Relaxed surfaces of TiRe2Ta (R-3m)

Miller indices refer to the conventional cell with roughly a = 4.5 Å, c = 21.8 Å. A slab's termination, or an adsorbate's site, needn't be the most stable one. Unless it was free, the lattice is the bulk crystal's, which may come from another functional.

A (11-20) slab (20 Re, 10 Ta and 10 Ti atoms), relaxed in r2SCAN:
40
Lattice="7.7092 0 0 -2.5745 7.2743 0 0 0 23.8102" pbc="T T F"
Re 0 0 7.513
Ti 2.592 0.917 7.515
Re 5.149 1.843 7.521
Ta 0.021 2.731 7.484
Re 2.567 3.637 7.537
Ta 5.114 4.543 7.484
Re -0.014 5.432 7.521
Ti 2.543 6.357 7.515
Re 3.855 0 9.686
Ta 6.404 0.902 9.676
Re 1.289 1.83 9.678
Ti 3.836 2.722 9.69
Re -1.287 3.637 9.67
Ti 1.299 4.552 9.69
Re 3.846 5.444 9.678
Ta -1.269 6.372 9.676
Re 0 0 11.905
Ti 2.596 0.915 11.905
Re 5.135 1.82 11.905
Ta 0.022 2.734 11.905
Re 2.567 3.637 11.905
Ta 5.113 4.54 11.905
Re 0 5.454 11.905
Ti 2.539 6.359 11.905
Re 3.855 0 14.124
Ta 6.404 0.902 14.134
Re 1.289 1.83 14.132
Ti 3.836 2.722 14.12
Re -1.287 3.637 14.14
Ti 1.299 4.552 14.12
Re 3.846 5.444 14.132
Ta -1.269 6.372 14.134
Re 0 0 16.297
Ti 2.592 0.917 16.295
Re 5.149 1.843 16.289
Ta 0.021 2.731 16.326
Re 2.567 3.637 16.273
Ta 5.114 4.543 16.326
Re -0.014 5.432 16.289
Ti 2.543 6.357 16.295

A (01-18) slab (20 Re, 10 Ta and 10 Ti atoms), relaxed in r2SCAN:
40
Lattice="4.4551 0 0 0 12.5965 0 0 0 23.8469" pbc="T T F"
Ta 0 1.569 7.488
Re 2.228 3.167 7.546
Ta 0 4.733 7.536
Re 2.228 9.391 7.542
Ti 0 10.994 7.503
Re 2.228 12.585 7.528
Re 2.228 6.291 7.557
Ti 0 7.85 7.565
Ta 2.228 1.579 9.712
Re 0 3.144 9.694
Ti 2.228 4.722 9.729
Re 0 6.272 9.71
Ti 2.228 7.833 9.701
Re 0 9.42 9.702
Ta 2.228 10.986 9.672
Re 0 12.587 9.682
Ti 0 1.567 11.937
Re 2.228 3.129 11.923
Ti 0 4.692 11.91
Re 2.228 6.272 11.93
Ta 0 7.84 11.913
Re 2.228 9.428 11.923
Ta 0 11.015 11.934
Re 2.228 12.583 11.917
Ti 2.228 1.536 14.118
Ta 2.228 4.679 14.135
Re 0 9.435 14.145
Ti 2.228 11.022 14.146
Re 0 12.583 14.137
Re 0 3.115 14.153
Re 0 6.268 14.165
Ta 2.228 7.869 14.175
Ta 0 1.526 16.311
Re 2.228 3.092 16.301
Re 2.228 6.27 16.319
Ti 0 7.861 16.344
Re 2.228 9.464 16.305
Ti 0 11.005 16.282
Re 2.228 12.564 16.29
Ta 0 4.69 16.358

A (0001) slab (16 Re, 8 Ta and 8 Ti atoms), relaxed in r2SCAN:
32
Lattice="4.4551 0 0 0 7.7164 0 0 0 29.435" pbc="T T F"
Re 0 0.056 7.783
Ti 2.228 1.337 8.43
Ti 0 5.084 8.428
Re 2.228 6.465 9.213
Re 0 2.525 9.263
Ta 2.228 3.881 10.08
Ta 0 7.703 10.231
Re 0 5.131 11.046
Re 2.228 1.295 11.091
Ta 0 2.582 12.022
Ta 2.228 6.419 12.034
Re 2.228 3.86 12.881
Re 0 7.715 12.934
Ti 2.228 1.29 13.85
Ti 0 5.141 13.841
Re 0 2.585 14.714
Re 2.228 6.418 14.721
Ti 2.228 3.862 15.594
Ti 0 7.712 15.585
Re 2.228 1.287 16.501
Re 0 5.143 16.554
Ta 0 2.584 17.401
Ta 2.228 6.42 17.413
Re 0 7.707 18.344
Re 2.228 3.871 18.389
Ta 2.228 1.3 19.204
Ta 0 5.122 19.355
Re 0 2.537 20.222
Re 2.228 6.477 20.172
Ti 2.228 3.918 21.007
Ti 0 7.666 21.004
Re 2.228 1.23 21.652

A (10-11) slab (24 Re, 12 Ta and 12 Ti atoms), relaxed in r2SCAN:
48
Lattice="7.7092 0 0 2.5745 8.5301 0 0 0 26.2975" pbc="T T F"
Re 2.645 8.501 7.673
Ti 5.252 0.74 8.035
Ti 6.344 5.071 8.09
Re 2.597 1.486 8.527
Re 3.926 5.855 8.537
Ta 7.716 2.291 8.922
Ta 9.02 6.62 8.928
Re 5.142 3.107 9.307
Re 6.445 7.358 9.343
Ta 2.593 3.861 9.752
Ta 3.894 8.135 9.86
Re 7.692 4.657 10.25
Re 6.413 0.393 10.308
Ti 3.872 1.169 10.764
Ti 5.147 5.418 10.792
Re 1.277 1.949 11.244
Re 2.555 6.199 11.252
Ti 6.403 2.723 11.739
Ti 7.689 6.982 11.748
Re 3.858 3.489 12.172
Re 5.16 7.748 12.221
Ta 7.682 0.003 12.696
Ta 8.972 4.275 12.663
Re 5.142 0.775 13.149
Re 6.429 5.04 13.149
Ta 2.602 1.546 13.601
Ta 3.886 5.805 13.635
Re 7.699 2.332 14.076
Re 9 6.591 14.125
Ti 5.169 3.098 14.55
Ti 6.455 7.357 14.558
Re 2.594 3.88 15.046
Re 3.872 8.131 15.053
Ti 6.412 0.381 15.534
Ti 7.712 4.661 15.505
Re 3.871 1.157 15.99
Re 5.166 5.423 16.048
Ta 1.255 1.945 16.437
Ta 2.556 6.219 16.546
Re 6.414 2.722 16.954
Re 7.717 6.973 16.991
Ta 3.838 3.459 17.369
Ta 5.143 7.789 17.376
Re 7.686 0.064 17.77
Re 8.933 4.225 17.761
Ti 6.514 5.009 18.207
Ti 5.032 0.81 18.262
Re 2.504 1.579 18.625

A (01-15) slab (32 Re, 16 Ta and 16 Ti atoms), relaxed in r2SCAN:
64
Lattice="8.9102 0 0 2.2275 9.7039 0 0 0 26.458" pbc="T T F"
Re 8.917 7.696 7.782
Ti 2.428 6.573 7.976
Ti 6.482 6.578 7.975
Re 4.453 4.994 8.344
Re 8.923 5.219 8.298
Ta 2.205 3.558 8.601
Ta 6.705 3.57 8.6
Re 4.456 2.044 8.939
Re 8.915 2.093 8.945
Ta 2.219 0.459 9.225
Ta 6.691 0.502 9.205
Re 2.199 8.644 9.577
Re 6.711 8.661 9.57
Ti 4.452 7.151 9.987
Ti 8.914 7.099 10.093
Re 2.246 5.59 10.371
Re 6.665 5.594 10.364
Ti 4.454 4.086 10.737
Ti 8.912 4.092 10.743
Re 2.227 2.535 11.045
Re 6.682 2.546 11.044
Ta 4.457 1.03 11.403
Ta 8.909 1.028 11.411
Re 4.452 9.199 11.73
Re 8.914 9.206 11.76
Ta 2.23 7.642 12.148
Ta 6.681 7.642 12.139
Re 4.454 6.121 12.518
Re 8.912 6.108 12.549
Ti 2.231 4.567 12.874
Ti 6.68 4.566 12.873
Re 8.911 3.049 13.225
Re 4.454 3.052 13.233
Ti 2.224 1.534 13.584
Ti 6.685 1.536 13.585
Re 2.229 9.685 13.94
Re 6.681 9.698 13.909
Ta 4.453 8.164 14.31
Ta 8.912 8.164 14.319
Re 2.231 6.607 14.728
Re 6.679 6.6 14.698
Ta 4.457 5.073 15.047
Ta 8.908 5.071 15.055
Re 2.228 3.566 15.413
Re 6.683 3.555 15.415
Ti 4.453 2.01 15.715
Ti 8.911 2.016 15.721
Re 2.209 0.511 16.087
Re 6.7 0.507 16.094
Ti 6.679 8.707 16.365
Ti 2.23 8.655 16.471
Re 8.881 7.145 16.888
Re 4.484 7.161 16.881
Ta 2.236 5.643 17.233
Ta 6.674 5.6 17.253
Re 4.451 4.008 17.513
Re 8.909 4.057 17.519
Ta 2.25 2.544 17.857
Ta 6.66 2.532 17.858
Re 8.912 1.108 18.114
Re 4.443 0.883 18.16
Ti 4.255 9.233 18.482
Ti 9.111 9.228 18.483
Re 6.676 8.11 18.676

A (11-23) slab (40 Re, 20 Ta and 20 Ti atoms), relaxed in r2SCAN:
80
Lattice="7.7164 0 0 -2.5721 15.2024 0 0 0 25.5487" pbc="T T F"
Re 4.688 4.847 7.829
Ti 0.004 3.935 7.853
Ti -1.219 11.43 7.877
Re 2.648 3.132 8.148
Re 1.268 10.567 8.168
Ta 5.149 2.221 8.296
Ta 3.817 9.717 8.318
Re 0.007 1.426 8.538
Re -1.335 8.949 8.569
Ta 2.537 0.455 8.758
Ta 1.266 7.998 8.812
Re 3.856 7.1 9.019
Re 2.509 14.85 9.05
Ti 5.122 13.944 9.318
Ti 6.425 6.304 9.361
Re 0.019 13.035 9.512
Re 1.296 5.437 9.576
Ti 2.58 12.211 9.803
Ti 3.852 4.588 10.029
Re 6.422 3.732 10.105
Re 5.144 11.307 10.063
Ta 1.287 2.867 10.398
Ta 0.022 10.434 10.401
Re 3.853 1.951 10.637
Re 2.594 9.534 10.635
Ta 6.432 1.078 10.893
Ta 5.152 8.669 10.932
Re 1.299 0.21 11.127
Re 0.026 7.807 11.183
Ti 1.284 14.528 11.391
Ti 2.572 6.927 11.479
Re 3.872 13.688 11.661
Re 5.161 6.109 11.756
Ti -1.281 12.839 11.932
Ti 0.003 5.253 11.998
Re 1.298 11.958 12.219
Re 2.556 4.359 12.308
Ta 5.151 3.509 12.528
Ta 3.858 11.111 12.479
Re 0 2.611 12.774
Re -1.286 10.212 12.774
Ta 2.565 1.713 13.021
Ta 1.286 9.314 13.07
Re 5.161 0.863 13.241
Re 3.847 8.466 13.33
Ti 6.425 7.586 13.617
Ti 5.141 15.172 13.551
Re -0.017 14.315 13.793
Re 1.272 6.737 13.887
Ti 2.572 13.498 14.069
Ti 3.86 5.897 14.157
Re 6.418 5.012 14.422
Re 5.118 12.617 14.366
Ta -0.008 11.756 14.617
Ta 1.284 4.144 14.656
Re 3.863 3.271 14.912
Re 2.55 10.891 14.914
Ta 5.122 9.991 15.148
Ta 6.429 2.355 15.151
Re 1.295 1.49 15.444
Ti 3.864 0.634 15.52
Re 0.001 9.117 15.486
Ti 2.564 8.213 15.746
Re 5.126 7.39 16.036
Re 3.849 14.988 15.973
Ti 0.022 6.48 16.23
Ti -1.281 14.121 16.188
Re 2.635 5.575 16.499
Re 1.288 13.324 16.53
Ta 3.878 12.427 16.737
Ta 5.179 4.767 16.791
Re -0.007 3.796 17.011
Re -1.237 11.476 16.98
Ta 1.327 10.707 17.23
Ta 2.567 3.001 17.252
Re 5.068 2.09 17.401
Re 3.876 9.857 17.381
Re 3.028 0.375 17.719
Ti -0.004 1.287 17.695
Ti -1.353 8.994 17.672

A (12-38) slab (32 Re, 16 Ta and 16 Ti atoms), relaxed in r2SCAN:
64
Lattice="8.9039 0 0 4.4457 10.9114 0 0 0 23.9252" pbc="T T F"
Ta 2.202 0.81 7.57
Ti 6.705 0.751 7.602
Re 2.253 3.588 7.632
Ti 6.633 6.231 7.586
Ta 11.142 6.252 7.591
Re 6.651 9.05 7.645
Re 6.599 3.508 7.71
Re 11.146 8.977 7.68
Re 4.446 1.817 8.707
Re 8.895 1.807 8.721
Ta 8.873 4.529 8.725
Re 4.433 7.277 8.731
Re 8.899 7.254 8.703
Ta 8.908 10.004 8.742
Ti 4.449 4.558 8.808
Ti 4.428 9.991 8.779
Re 2.218 0.02 10.017
Re 6.668 0.002 10.039
Ta 2.241 2.742 10.048
Ti 6.64 2.719 10.041
Re 6.653 5.459 10.03
Re 11.128 5.477 10.029
Ta 6.65 8.177 10.034
Ti 11.131 8.196 10.046
Ti 4.46 0.915 11.327
Ta 8.873 0.906 11.3
Re 4.435 3.636 11.32
Re 8.893 3.642 11.29
Ti 4.421 6.363 11.31
Ta 8.908 6.374 11.317
Re 4.438 9.092 11.311
Re 8.887 9.097 11.294
Re 2.212 1.81 12.614
Re 6.667 1.805 12.631
Ti 2.229 4.54 12.616
Ta 6.646 4.528 12.609
Re 6.661 7.26 12.636
Re 11.119 7.267 12.605
Ta 6.681 9.996 12.625
Ti 11.094 9.988 12.598
Ti 4.423 2.707 13.88
Ta 8.904 2.725 13.892
Re 4.426 5.426 13.897
Re 8.9 5.443 13.895
Ta 4.409 8.161 13.877
Ti 8.914 8.184 13.884
Re 8.886 10.901 13.886
Re 13.336 10.883 13.908
Ti 2.222 0.911 15.147
Ti 11.105 6.345 15.117
Ta 6.646 0.898 15.183
Re 2.217 3.626 15.194
Re 6.655 3.648 15.222
Ta 6.681 6.373 15.2
Re 6.659 9.096 15.205
Re 11.107 9.085 15.219
Re 4.408 1.925 16.246
Re 8.955 7.395 16.215
Re 8.903 1.853 16.28
Ta 4.412 4.65 16.335
Ti 8.921 4.671 16.34
Re 4.397 7.314 16.293
Ti 8.848 10.152 16.323
Ta 4.448 10.092 16.355

A (1 0 -1 16) slab (32 Re, 16 Ta and 16 Ti atoms), relaxed in r2SCAN:
64
Lattice="4.4551 0 0 0 21.8228 0 0 0 23.9437" pbc="T T F"
Ti 0 0.813 7.552
Re 0 3.614 7.642
Ti 0 6.26 7.608
Ta 0 11.673 7.646
Ta 0 17.116 7.588
Re 0 19.909 7.614
Re 0 14.418 7.693
Re 0 9.005 7.758
Re 2.228 1.835 8.692
Re 2.228 7.335 8.736
Re 2.228 18.125 8.711
Ta 2.228 20.905 8.696
Ti 2.228 4.585 8.753
Re 2.228 12.691 8.761
Ta 2.228 15.408 8.793
Ti 2.228 10.013 8.857
Re 0 0.015 9.993
Ta 0 2.752 10.004
Re 0 5.487 10.031
Ta 0 19.083 10.043
Ti 0 8.209 10.074
Re 0 10.929 10.085
Ti 0 13.632 10.097
Re 0 16.366 10.052
Ta 2.228 0.904 11.295
Re 2.228 3.648 11.295
Ta 2.228 6.39 11.306
Ti 2.228 11.841 11.348
Re 2.228 14.551 11.33
Ti 2.228 17.268 11.333
Re 2.228 19.999 11.274
Re 2.228 9.112 11.354
Re 0 1.802 12.589
Ta 0 4.524 12.638
Re 0 7.266 12.649
Ta 0 10.01 12.648
Ti 0 15.469 12.611
Re 0 18.186 12.614
Ti 0 20.896 12.595
Re 0 12.737 12.67
Ti 2.228 19.104 13.847
Ti 2.228 2.705 13.869
Re 2.228 5.427 13.913
Ta 2.228 8.162 13.94
Ta 2.228 13.653 13.901
Re 2.228 16.37 13.892
Re 2.228 21.807 13.859
Re 2.228 10.899 13.951
Ti 0 0.901 15.086
Re 0 3.579 15.207
Ti 0 6.329 15.191
Ta 0 11.831 15.248
Re 0 14.612 15.233
Ta 0 17.329 15.151
Re 0 20.046 15.182
Re 0 9.079 15.252
Re 2.228 1.909 16.186
Ti 2.228 4.654 16.336
Re 2.228 7.3 16.301
Re 2.228 12.827 16.329
Re 2.228 18.318 16.25
Ta 2.228 21.063 16.297
Ti 2.228 10.101 16.391
Ta 2.228 15.621 16.355

A (10-10) slab (32 Re, 16 Ta and 16 Ti atoms), relaxed in r2SCAN:
64
Lattice="4.4551 0 0 0 21.8025 0 0 0 23.9025" pbc="T T F"
Re 0 0.058 7.604
Ti 0 2.884 7.591
Ta 0 8.325 7.598
Ta 0 13.711 7.563
Re 0 16.396 7.636
Ti 0 19.167 7.555
Re 0 5.565 7.663
Re 0 10.984 7.692
Re 2.228 1.843 8.701
Re 2.228 7.285 8.718
Re 2.228 12.706 8.706
Ta 2.228 15.446 8.731
Re 2.228 18.166 8.692
Ta 2.228 20.88 8.706
Ti 2.228 4.548 8.772
Ti 2.228 10.004 8.791
Ta 0 0.934 9.998
Re 0 3.633 10.027
Re 0 9.082 10.045
Re 0 14.503 10.01
Ti 0 17.261 10.009
Re 0 19.955 9.992
Ta 0 6.344 10.056
Ti 0 11.77 10.055
Ti 2.228 2.746 11.296
Re 2.228 5.449 11.314
Ta 2.228 8.199 11.339
Re 2.228 10.898 11.324
Ta 2.228 13.592 11.305
Re 2.228 16.343 11.276
Ti 2.228 19.041 11.264
Re 2.228 21.794 11.258
Re 0 1.818 12.588
Ti 0 4.521 12.607
Re 0 7.276 12.644
Ti 0 10.028 12.638
Re 0 12.727 12.626
Ta 0 15.478 12.597
Re 0 18.172 12.579
Ta 0 20.871 12.563
Ta 2.228 0.924 13.847
Ti 2.228 17.3 13.847
Re 2.228 3.635 13.875
Ta 2.228 6.334 13.904
Re 2.228 9.115 13.911
Ti 2.228 11.809 13.894
Re 2.228 14.567 13.892
Re 2.228 19.988 13.858
Ti 0 2.72 15.13
Ti 0 19.066 15.111
Re 0 5.424 15.201
Ta 0 8.189 15.197
Re 0 10.904 15.211
Ta 0 13.624 15.172
Re 0 16.363 15.196
Re 0 21.785 15.185
Re 2.228 1.703 16.239
Re 2.228 18.086 16.21
Ti 2.228 4.383 16.312
Re 2.228 7.21 16.298
Ti 2.228 9.903 16.347
Re 2.228 12.674 16.267
Ta 2.228 15.359 16.34
Ta 2.228 20.745 16.304

A (02-21) slab (48 Re, 24 Ta and 24 Ti atoms), relaxed in r2SCAN:
96
Lattice="8.9102 0 0 -2.2275 14.5918 0 0 0 26.4296" pbc="T T F"
Re 0.002 10.739 7.912
Ta 0.001 13.615 7.86
Ta 4.454 13.604 7.895
Re 2.227 1.722 8.127
Re 6.682 1.689 8.129
Ti 2.233 4.449 8.284
Ti 6.678 4.443 8.288
Re 2.152 7.223 8.579
Re 6.756 7.212 8.575
Ti 2.434 9.965 8.665
Ti 6.479 9.962 8.668
Re 2.206 12.604 8.941
Re 6.704 12.604 8.939
Ta -0.002 0.702 9.146
Ta 4.456 0.706 9.141
Re -0.003 3.386 9.349
Re 4.458 3.4 9.341
Re 0.003 8.883 9.495
Ta 0 6.041 9.613
Ta 4.455 6.083 9.568
Re 4.454 8.779 9.823
Ti 4.457 11.519 10.111
Ti 0 11.545 10.184
Re 4.455 14.236 10.349
Re 0 14.251 10.353
Ti 2.229 2.382 10.577
Ti 6.681 2.373 10.581
Re 2.236 5.06 10.781
Re 6.675 5.059 10.782
Ta 2.227 7.832 11.031
Ta 6.684 7.829 11.025
Re 2.24 10.51 11.261
Re 6.671 10.509 11.261
Ta 2.226 13.22 11.575
Ta 6.685 13.215 11.577
Re 0 1.347 11.783
Re 4.456 1.352 11.78
Ti 0 4.027 12.006
Ti 4.455 4.037 11.999
Re 0.003 6.788 12.202
Re 4.453 6.777 12.209
Ti -0.001 9.523 12.467
Ti 4.457 9.526 12.5
Re 4.458 12.202 12.739
Re -0.004 12.207 12.768
Ta 2.228 0.378 13.016
Ta 6.682 0.372 13.011
Re 6.682 3.049 13.215
Re 2.228 3.056 13.214
Ta 2.228 5.734 13.418
Ta 6.682 5.728 13.413
Re 2.224 8.495 13.69
Re 6.686 8.491 13.662
Ti 2.226 11.172 13.93
Ti 6.683 11.174 13.963
Re 2.23 13.921 14.221
Re 6.679 13.909 14.228
Ti 0 2.079 14.423
Ti 4.456 2.069 14.431
Re 0 4.759 14.646
Re 4.455 4.754 14.649
Ta -0.002 7.483 14.852
Ta 4.456 7.478 14.855
Re 0.011 10.188 15.169
Re 4.443 10.187 15.168
Ta -0.001 12.868 15.404
Ta 4.456 12.866 15.399
Re 2.236 1.047 15.648
Re 6.674 1.046 15.649
Ti 2.23 3.733 15.849
Ti 6.681 3.724 15.852
Re 6.683 6.447 16.076
Re 2.228 6.461 16.08
Ti 6.683 9.152 16.245
Ti 2.226 9.179 16.318
Re 2.229 11.918 16.606
Ta 0 0.064 16.817
Ta 4.455 0.022 16.861
Re 6.68 11.814 16.935
Re 0.003 2.72 17.081
Re 4.452 2.705 17.089
Ta 0.002 5.404 17.284
Ta 4.454 5.4 17.289
Re -0.021 8.094 17.49
Re 4.477 8.093 17.489
Ti 0.204 10.736 17.762
Ti 4.249 10.732 17.764
Re -0.074 13.485 17.855
Re 4.53 13.475 17.851
Ti 2.232 1.663 18.142
Ti 6.677 1.657 18.146
Re 2.228 4.417 18.3
Re 6.683 4.383 18.303
Ta 2.228 7.093 18.535
Re 6.681 9.959 18.517
Ta 6.682 7.082 18.57

A (11-26) slab (24 Re, 12 Ta and 12 Ti atoms), relaxed in r2SCAN:
48
Lattice="7.7164 0 0 2.5721 8.5243 0 0 0 26.2856" pbc="T T F"
Re 5.626 5.255 7.788
Ta 1.214 1.935 8.019
Ti 2.65 6.193 8.036
Re 6.503 2.841 8.502
Re 7.736 6.744 8.542
Ta 3.899 3.513 8.931
Ti 5.181 7.661 8.93
Re 1.291 4.255 9.291
Re 10.285 8.52 9.284
Ta 5.146 0.732 9.702
Ti 6.442 5.031 10.026
Re 2.547 1.543 10.196
Re 3.85 5.806 10.266
Ta 7.706 2.335 10.796
Ti 8.994 6.558 10.776
Re 5.113 3.069 11.23
Re 6.422 7.378 11.251
Ti 2.569 3.879 11.74
Ta 3.851 8.111 11.716
Re 6.42 0.375 12.153
Re 7.738 4.627 12.246
Ta 3.855 1.161 12.662
Ti 5.138 5.402 12.687
Re 1.289 1.917 13.143
Re 2.569 6.194 13.142
Ti 6.437 2.709 13.599
Ta 7.72 6.949 13.624
Re 3.836 3.483 14.04
Re 5.155 7.736 14.133
Ti 1.29 4.231 14.546
Ta 0.007 -0.001 14.57
Re 5.153 0.732 15.034
Re 6.462 5.042 15.055
Ti 2.581 1.552 15.509
Ta 3.869 5.775 15.49
Re 7.724 2.305 16.02
Re 9.028 6.567 16.089
Ti 5.133 3.079 16.26
Ta 6.429 7.379 16.583
Re 2.567 3.855 16.995
Re 3.862 8.115 17.001
Ti 6.393 0.449 17.356
Ta 7.675 4.597 17.355
Re 3.839 1.366 17.743
Re 5.072 5.269 17.783
Ti 1.209 1.917 18.249
Ta 2.644 6.176 18.266
Re 5.948 2.856 18.498
